Relaxed surfaces of MgZnTe2 (P-4m2)

Miller indices refer to the conventional cell with roughly a = 4.5 Å, c = 6.4 Å. A slab's termination, or an adsorbate's site, needn't be the most stable one. Unless it was free, the lattice is the bulk crystal's, which may come from another functional.

A (113) slab (14 Mg, 28 Te and 14 Zn atoms), relaxed in r2SCAN with the first 22 atoms held:
56
Lattice="11.7653 0 0 -3.3387 12.0821 0 0 0 26.5873" pbc="T T F"
Te 8.497 0.723 11.181
Te 6.828 6.764 11.181
Zn 9.301 5.821 11.541
Zn 7.632 11.862 11.541
Te 0.843 1.859 11.901
Te -0.826 7.9 11.901
Mg 3.418 0.945 12.417
Mg 1.749 6.986 12.417
Te 5.159 3.051 12.934
Te 3.489 9.092 12.934
Zn 7.632 2.109 13.294
Zn 5.962 8.15 13.294
Te 9.27 4.187 13.653
Te 7.601 10.228 13.653
Mg 0.08 3.273 14.17
Mg -1.59 9.314 14.17
Te 1.82 5.38 14.686
Te 0.151 11.421 14.686
Zn 4.293 4.437 15.046
Zn 2.624 10.479 15.046
Te 7.601 0.475 15.406
Te 5.931 6.516 15.406
Te -0.179 8.684 7.455
Te 1.816 2.052 7.577
Mg -1.01 11.438 8.134
Te 5.977 3.622 8.232
Te 4.048 9.418 8.171
Zn 4.151 1.924 8.635
Zn 2.033 7.841 8.587
Te 10.216 4.682 9.291
Mg 6.365 8.61 9.252
Te 8.31 10.547 9.317
Mg 8.275 2.828 9.434
Zn -1.428 8.901 9.646
Zn 0.733 3.397 9.67
Te 2.395 5.643 10.051
Te 0.951 11.808 10.127
Mg 5.015 4.709 10.603
Mg 3.45 10.68 10.575
Mg 8.486 5.539 16.012
Mg 6.879 11.778 15.98
Te -1.753 7.831 16.462
Te 0.242 1.807 16.553
Zn 2.832 0.735 16.926
Zn 1.764 6.523 16.948
Mg 6.786 2.361 17.224
Te 2.648 8.979 17.25
Te 4.161 2.999 17.309
Mg 5.309 8.394 17.255
Zn -0.686 3.843 18.001
Zn -2.679 9.826 17.963
Te 8.534 4.11 18.37
Te 6.662 10.39 18.406
Mg 0.126 8.492 18.464
Te -0.736 11.103 19.024
Te 0.788 5.704 19.134
